Relaxed structures: Im-3m Fe(110) on Cmc21 BaZnF4(010)

4 cells of Fe(110) on 1 of BaZnF4(010), with [1-10] along [100]; the film is strained by +4.3% and +1.0% in the plane and −2.9% along its normal. The learned potential PET-MAD placed the film on the substrate, for up to three pairs of terminations. DFT then relaxed up to 6 Å on each side of the interface, with the rest of the substrate held and the rest of the film rigid, and the same atoms of each slab alone.

The interface (Ba6F24Fe24Zn6), relaxed in r2SCAN+rVV10:
60
Lattice="4.2128 0 0 0 5.7647 0 0 0 46.08" pbc="T T F"
F 2.104 4.337 7.104
F 2.106 1.526 7.532
Ba 4.21 2.943 8.044
Zn 2.106 5.641 8.542
F 0.001 5.594 8.797
F 2.108 3.821 9.628
F 2.107 0.862 10.291
F 0.001 2.649 11.031
Zn 2.106 2.677 11.226
Ba 0 5.754 12.007
F 2.106 4.236 12.396
F 2.106 1.475 12.801
F 0 4.358 14.228
F 0 1.354 14.632
Ba 2.106 2.872 15.021
Zn 0 5.557 15.814
F 2.106 5.519 15.987
F 0 3.696 16.696
F 0 0.813 17.496
F 2.106 2.636 18.205
Zn 0 2.674 18.377
Ba 2.106 5.754 19.17
F 0 4.236 19.559
F 0 1.475 19.964
F 2.106 4.358 21.391
F 2.106 1.354 21.795
Ba 4.207 2.861 22.2
Zn 2.096 5.554 22.965
F 4.202 5.529 23.137
F 2.091 3.718 23.884
F 2.087 0.856 24.623
F 4.186 2.633 25.37
Zn 2.08 2.673 25.576
Ba 4.184 5.685 26.218
F 2.075 4.272 26.65
F 2.063 1.439 27.118
Fe 2.053 1.269 29.196
Fe 2.047 4.319 29.338
Fe 4.161 2.825 29.476
Fe 4.162 5.662 29.556
Fe 2.034 2.804 31.267
Fe 2.034 5.697 31.346
Fe 4.137 1.388 31.38
Fe 4.137 4.225 31.413
Fe 2.02 1.371 33.328
Fe 2.021 4.243 33.328
Fe 4.127 2.8 33.367
Fe 4.128 5.698 33.357
Fe 4.12 1.365 35.314
Fe 2.014 2.806 35.314
Fe 4.12 4.248 35.314
Fe 2.014 5.689 35.314
Fe 2.014 1.365 37.274
Fe 4.12 2.806 37.274
Fe 2.014 4.248 37.274
Fe 4.12 5.689 37.274
Fe 4.12 1.365 39.233
Fe 2.014 2.806 39.233
Fe 4.12 4.248 39.233
Fe 2.014 5.689 39.233

The strained slab of Im-3m Fe(110) alone (Fe24), relaxed in r2SCAN+rVV10:
24
Lattice="4.2128 0 0 0 5.7647 0 0 0 23.04" pbc="T T F"
Fe 1.764 1.301 6.63
Fe 3.871 2.742 6.63
Fe 1.764 4.183 6.63
Fe 3.871 5.625 6.63
Fe 3.871 1.301 8.554
Fe 1.764 2.742 8.554
Fe 3.871 4.183 8.554
Fe 1.764 5.624 8.554
Fe 1.764 1.301 10.541
Fe 3.871 2.742 10.541
Fe 1.764 4.183 10.541
Fe 3.871 5.625 10.541
Fe 3.871 1.301 12.5
Fe 1.764 2.742 12.5
Fe 3.871 4.183 12.5
Fe 1.764 5.625 12.5
Fe 1.764 1.301 14.46
Fe 3.871 2.742 14.46
Fe 1.764 4.183 14.46
Fe 3.871 5.625 14.46
Fe 3.871 1.301 16.42
Fe 1.764 2.742 16.42
Fe 3.871 4.183 16.42
Fe 1.764 5.625 16.42
